Relaxed structures: Fm-3m RbF(100) on P-421m BaTe3(001)

4 cells of RbF(100) on 1 of BaTe3(001), with [01-1] along [100]; the film is strained by +0.9% and +0.9% in the plane and −0.1% along its normal. The learned potential PET-MAD placed the film on the substrate, for up to three pairs of terminations. DFT then relaxed up to 6 Å on each side of the interface, with the rest of the substrate held and the rest of the film rigid, and the same atoms of each slab alone.

The interface (10 Ba, 28 F, 28 Rb and 30 Te atoms), relaxed in r2SCAN+rVV10:
96
Lattice="7.9709 0 0 0 7.9709 0 0 0 56" pbc="T T F"
Te 6.367 2.402 7.102
Te 1.576 5.581 7.103
Te 7.957 3.99 8.752
Ba 7.967 0.017 9.187
Ba 3.975 4.002 9.188
Te 3.991 0.011 9.958
Te 5.655 6.306 11.449
Te 2.314 1.675 11.451
Te 6.323 2.346 11.494
Te 1.638 5.632 11.492
Te 0 3.985 13.117
Ba 0 0 13.655
Ba 3.985 3.985 13.655
Te 3.985 0 14.192
Te 2.385 1.601 15.852
Te 6.37 2.385 15.883
Te 1.601 5.586 15.883
Te 5.586 6.37 15.852
Te 0 3.985 17.544
Ba 0 0 18.081
Ba 3.985 3.985 18.081
Te 3.985 0 18.618
Te 2.385 1.601 20.278
Te 6.37 2.385 20.31
Te 1.601 5.586 20.31
Te 5.586 6.37 20.278
Te 0 3.985 21.97
Ba 0 0 22.507
Ba 3.985 3.985 22.507
Te 3.985 0 23.044
Te 2.362 1.619 24.669
Te 5.604 6.349 24.669
Te 6.324 2.338 24.794
Te 1.644 5.629 24.789
Te 0.002 3.983 26.304
Ba 3.979 3.978 27.038
Ba 7.967 7.962 27.038
Te 3.977 7.969 27.382
Te 2.424 1.546 29.114
Te 5.528 6.413 29.111
Rb 3.96 3.972 32.109
Rb 7.944 3.972 32.133
Rb 7.946 7.957 32.108
F 1.923 2.023 32.194
F 5.963 1.99 32.164
F 5.996 5.921 32.202
F 1.956 5.954 32.163
Rb 3.962 7.955 32.152
Rb 1.962 1.979 34.925
Rb 5.951 1.979 34.91
F 3.956 3.971 34.896
F 7.942 3.97 34.908
Rb 1.962 5.961 34.91
Rb 5.951 5.962 34.928
F 3.956 7.956 34.92
F 7.942 7.957 34.895
F 1.96 1.986 37.701
F 5.945 1.986 37.701
Rb 3.953 3.979 37.701
Rb 7.938 3.979 37.701
F 1.96 5.971 37.701
F 5.945 5.971 37.701
Rb 3.953 7.964 37.701
Rb 7.938 7.964 37.701
Rb 1.96 1.986 40.493
Rb 5.945 1.986 40.493
F 3.953 3.979 40.493
F 7.938 3.979 40.493
Rb 1.96 5.971 40.493
Rb 5.945 5.971 40.493
F 3.953 7.964 40.493
F 7.938 7.964 40.493
F 1.96 1.986 43.284
F 5.945 1.986 43.284
Rb 3.953 3.979 43.284
Rb 7.938 3.979 43.284
F 1.96 5.971 43.284
F 5.945 5.971 43.284
Rb 3.953 7.964 43.284
Rb 7.938 7.964 43.284
Rb 1.97 1.995 46.073
Rb 5.955 1.995 46.073
F 3.952 3.982 46.103
F 7.937 3.982 46.103
Rb 1.97 5.98 46.073
Rb 5.955 5.98 46.073
F 3.952 7.968 46.103
F 7.937 7.968 46.103
F 1.96 1.985 48.819
F 5.945 1.985 48.819
F 1.96 5.971 48.819
F 5.945 5.971 48.819
Rb 3.953 3.979 48.871
Rb 7.938 3.979 48.871
Rb 3.953 7.965 48.871
Rb 7.938 7.965 48.871

The strained slab of Fm-3m RbF(100) alone (28 F and 28 Rb atoms), relaxed in r2SCAN+rVV10:
56
Lattice="7.9709 0 0 0 7.9709 0 0 0 30.24" pbc="T T F"
Rb 3.939 3.982 6.741
Rb 7.925 3.982 6.741
Rb 3.939 7.967 6.741
Rb 7.925 7.967 6.741
F 1.947 1.989 6.793
F 5.932 1.989 6.793
F 1.947 5.975 6.793
F 5.932 5.975 6.793
Rb 1.947 1.989 9.544
Rb 5.933 1.989 9.544
F 3.939 3.983 9.514
F 7.924 3.983 9.514
Rb 1.947 5.974 9.544
Rb 5.933 5.974 9.544
F 3.939 7.968 9.514
F 7.924 7.968 9.514
F 1.948 1.988 12.33
F 5.933 1.988 12.33
Rb 3.94 3.981 12.33
Rb 7.926 3.981 12.33
F 1.948 5.973 12.33
F 5.933 5.973 12.33
Rb 3.94 7.966 12.33
Rb 7.926 7.966 12.33
Rb 1.948 1.988 15.122
Rb 5.933 1.988 15.122
F 3.94 3.981 15.122
F 7.926 3.981 15.122
Rb 1.948 5.973 15.122
Rb 5.933 5.973 15.122
F 3.94 7.966 15.122
F 7.926 7.966 15.122
F 1.948 1.988 17.913
F 5.933 1.988 17.913
Rb 3.94 3.981 17.913
Rb 7.926 3.981 17.913
F 1.948 5.973 17.913
F 5.933 5.973 17.913
Rb 3.94 7.966 17.913
Rb 7.926 7.966 17.913
Rb 1.958 1.997 20.702
Rb 5.943 1.997 20.702
F 3.939 3.984 20.732
F 7.925 3.984 20.732
Rb 1.958 5.982 20.702
Rb 5.943 5.982 20.702
F 3.939 7.97 20.732
F 7.925 7.97 20.732
F 1.947 1.987 23.448
F 5.933 1.987 23.448
F 1.947 5.973 23.448
F 5.933 5.973 23.448
Rb 3.941 3.981 23.5
Rb 7.926 3.981 23.5
Rb 3.941 7.967 23.5
Rb 7.926 7.967 23.5
